Relaxed surfaces of Th3Co2Si3 (Cmcm)

Miller indices refer to the conventional cell with roughly a = 4.0 Å, b = 10.8 Å, c = 15.0 Å. A slab's termination, or an adsorbate's site, needn't be the most stable one. Unless it was free, the lattice is the bulk crystal's, which may come from another functional.

A (010) slab (8 Co, 12 Si and 12 Th atoms), relaxed in r2SCAN:
32
Lattice="4.0145 0 0 0 15.0253 0 0 0 24.9072" pbc="T T F"
Th 0 11.269 7.866
Si 0 8.307 8.099
Si 0 14.231 8.099
Co 2.007 9.412 8.561
Co 2.007 13.126 8.561
Th 2.007 1.364 8.705
Th 2.007 6.148 8.705
Si 0 3.756 9.349
Si 2.007 11.269 10.112
Co 0 1.707 10.683
Co 0 5.805 10.683
Th 0 8.995 10.992
Th 0 13.543 10.992
Si 2.007 0.838 11.616
Th 2.007 3.756 11.593
Si 2.007 6.675 11.616
Si 2.007 8.35 13.291
Th 2.007 11.269 13.315
Si 2.007 14.188 13.291
Th 0 1.482 13.916
Th 0 6.031 13.916
Co 0 9.22 14.224
Co 0 13.318 14.224
Si 2.007 3.756 14.795
Si 0 11.269 15.558
Th 2.007 8.877 16.202
Th 2.007 13.661 16.202
Co 2.007 1.899 16.346
Co 2.007 5.614 16.346
Si 0 0.794 16.808
Si 0 6.718 16.808
Th 0 3.756 17.041

A (041) slab (16 Co, 24 Si and 24 Th atoms), relaxed in r2SCAN with the first 22 atoms held:
64
Lattice="4.0145 0 0 2.0073 30.5335 0 0 0 26.9521" pbc="T T F"
Si 2.007 9.314 11.511
Th 2.007 25.175 11.665
Co 4.015 10.438 11.968
Co 2.007 22.012 12.323
Th 4.015 7.275 12.625
Si 4.015 23.135 12.78
Co 2.007 18.257 12.999
Si 2.007 0.299 13.133
Si 4.015 12.587 13.139
Th 4.015 20.265 13.388
Th 4.015 2.599 13.467
Th 2.007 15.063 13.485
Th 4.015 27.93 13.564
Si 2.007 5.075 13.813
Si 4.015 17.363 13.819
Co 2.007 29.939 13.953
Si 4.015 25.06 14.172
Th 2.007 10.387 14.327
Co 2.007 26.184 14.629
Co 2.007 7.224 14.985
Th 2.007 23.021 15.287
Si 4.015 8.348 15.441
Si 2.007 29.929 7.959
Th 2.007 26.957 8.23
Th 2.007 1.67 8.271
Si 4.015 4.063 8.628
Co 4.015 28.925 8.6
Si 2.007 24.047 8.938
Co 4.015 25.204 9.242
Th 4.015 9.417 9.33
Co 4.015 6.244 9.791
Si 2.007 7.404 9.902
Th 4.015 22.096 10.062
Co 4.015 2.245 10.232
Si 4.015 27.335 10.428
Si 2.007 15.281 10.557
Th 2.007 4.556 10.721
Th 2.007 12.319 10.866
Th 4.015 17.452 10.884
Th 2.007 29.775 10.915
Si 2.007 1.64 11.217
Si 2.007 19.885 11.156
Co 4.015 14.276 11.294
Co 2.007 3.386 15.658
Si 4.015 16.022 15.735
Si 2.007 28.311 15.796
Th 2.007 18.421 16.037
Th 2.007 0.21 16.068
Th 4.015 5.344 16.086
Th 4.015 13.107 16.232
Si 4.015 2.381 16.395
Si 4.015 20.861 16.525
Co 2.007 15.417 16.72
Th 4.015 26.1 16.89
Si 4.015 10.258 17.05
Co 2.007 11.419 17.161
Th 2.007 8.245 17.622
Co 4.015 22.991 17.71
Si 2.007 24.148 18.015
Si 2.007 13.599 18.324
Co 4.015 19.271 18.352
Th 4.015 15.992 18.681
Th 2.007 21.239 18.722
Si 2.007 18.267 18.993

A (001) slab (4 Co, 6 Si and 6 Th atoms), relaxed in r2SCAN with the first 6 atoms held:
16
Lattice="4.0145 0 0 2.0073 5.4089 0 0 0 28.7378" pbc="T T F"
Si 4.015 0.856 12.39
Th 4.015 3.817 12.947
Co 2.007 1.504 13.415
Th 4.015 0.765 15.323
Si 2.007 3.038 15.323
Co 2.007 1.504 17.23
Th 2.007 4.654 7.774
Si 4.015 2.374 8.022
Co 4.015 4.077 9.626
Th 2.007 1.58 10.223
Si 2.007 4.583 10.685
Th 4.015 3.78 17.692
Si 4.015 0.741 18.223
Co 4.015 3.667 20.198
Si 2.007 4.692 20.21
Th 2.007 1.632 20.278

A (170) slab (32 Co, 48 Si and 48 Th atoms), relaxed in r2SCAN:
128
Lattice="15.0253 0 0 0 15.056 0 0 0 27.2342" pbc="T T F"
Th 3.756 3.091 8.058
Si 0.708 3.379 8.139
Si 6.805 3.379 8.139
Si 11.269 14.375 8.147
Th 9.022 1.32 8.169
Th 13.516 1.32 8.169
Co 1.852 1.363 8.429
Co 5.661 1.363 8.429
Si 3.756 0.175 8.897
Th 11.269 11.622 9.132
Co 1.873 5.052 9.276
Co 5.64 5.052 9.276
Th 3.756 7.133 9.29
Si 8.438 11.574 9.306
Si 14.1 11.574 9.306
Co 9.303 13.762 9.338
Co 13.235 13.762 9.338
Si 11.269 2.942 9.395
Th 8.912 5.05 9.441
Th 13.625 5.05 9.441
Th 1.147 13.791 9.388
Th 6.366 13.791 9.388
Si 0.78 7.092 9.495
Si 6.733 7.092 9.495
Th 3.756 10.956 10.587
Co 9.264 2.419 10.662
Co 13.274 2.419 10.662
Si 3.756 4.477 10.703
Si 11.269 6.698 10.715
Co 1.9 8.785 10.676
Co 5.612 8.785 10.676
Si 0.824 10.931 10.708
Si 6.689 10.931 10.708
Si 8.398 0.273 10.84
Si 14.14 0.273 10.84
Th 8.859 8.822 10.768
Th 13.679 8.822 10.768
Th 1.378 2.384 10.85
Th 6.135 2.384 10.85
Th 11.269 0.287 10.955
Co 1.865 12.625 11.935
Co 5.648 12.625 11.935
Co 9.316 6.132 12.037
Co 13.222 6.132 12.037
Si 3.756 8.282 12.075
Si 11.269 10.433 12.146
Th 3.756 14.73 12.075
Si 8.361 3.987 12.175
Th 11.269 4.017 12.173
Si 14.177 3.987 12.175
Th 1.46 6.062 12.192
Th 6.053 6.062 12.192
Th 8.96 12.579 12.229
Th 13.578 12.579 12.229
Si 0.822 14.681 12.326
Si 6.691 14.681 12.326
Si 3.756 12.013 13.382
Si 8.346 7.709 13.486
Si 14.192 7.709 13.486
Th 11.269 7.753 13.547
Th 1.396 9.844 13.452
Th 6.116 9.844 13.452
Co 9.321 9.87 13.497
Co 13.217 9.87 13.497
Co 1.809 1.23 13.737
Co 5.704 1.23 13.737
Th 3.756 3.347 13.687
Si 0.833 3.391 13.748
Si 6.679 3.391 13.748
Th 8.909 1.256 13.782
Th 13.629 1.256 13.782
Si 11.269 14.143 13.852
Si 8.335 11.475 14.908
Si 14.203 11.475 14.908
Th 8.972 5.038 15.042
Th 13.566 5.038 15.042
Th 1.448 13.577 15.005
Th 6.065 13.577 15.005
Si 3.756 0.667 15.089
Si 0.848 7.113 15.059
Th 3.756 7.083 15.061
Si 6.665 7.113 15.059
Si 11.269 2.818 15.159
Co 1.803 4.968 15.197
Co 5.709 4.968 15.197
Th 11.269 11.425 15.16
Co 9.377 13.531 15.3
Co 13.161 13.531 15.3
Th 3.756 10.813 16.279
Th 8.89 8.716 16.384
Th 13.648 8.716 16.384
Si 0.885 10.827 16.395
Si 6.627 10.827 16.395
Si 8.336 0.169 16.526
Si 14.202 0.169 16.526
Th 1.347 2.278 16.466
Th 6.166 2.278 16.466
Si 3.756 4.402 16.519
Si 11.269 6.623 16.531
Th 11.269 0.144 16.647
Co 9.413 2.315 16.559
Co 13.125 2.315 16.559
Co 1.751 8.681 16.572
Co 5.761 8.681 16.572
Si 8.293 4.008 17.739
Si 14.245 4.008 17.739
Th 1.4 6.05 17.793
Th 6.113 6.05 17.793
Si 3.756 8.158 17.839
Th 8.659 12.365 17.846
Th 13.879 12.365 17.846
Th 11.269 3.967 17.945
Co 1.79 12.394 17.897
Co 5.723 12.394 17.897
Si 0.925 14.582 17.928
Si 6.587 14.582 17.928
Co 9.386 6.047 17.958
Co 13.152 6.047 17.958
Th 3.756 14.534 18.102
Si 11.269 10.925 18.338
Co 9.365 9.737 18.805
Co 13.173 9.737 18.805
Si 8.221 7.721 19.095
Si 14.317 7.721 19.095
Th 1.51 9.78 19.066
Th 6.003 9.78 19.066
Si 3.756 11.781 19.087
Th 11.269 8.008 19.176
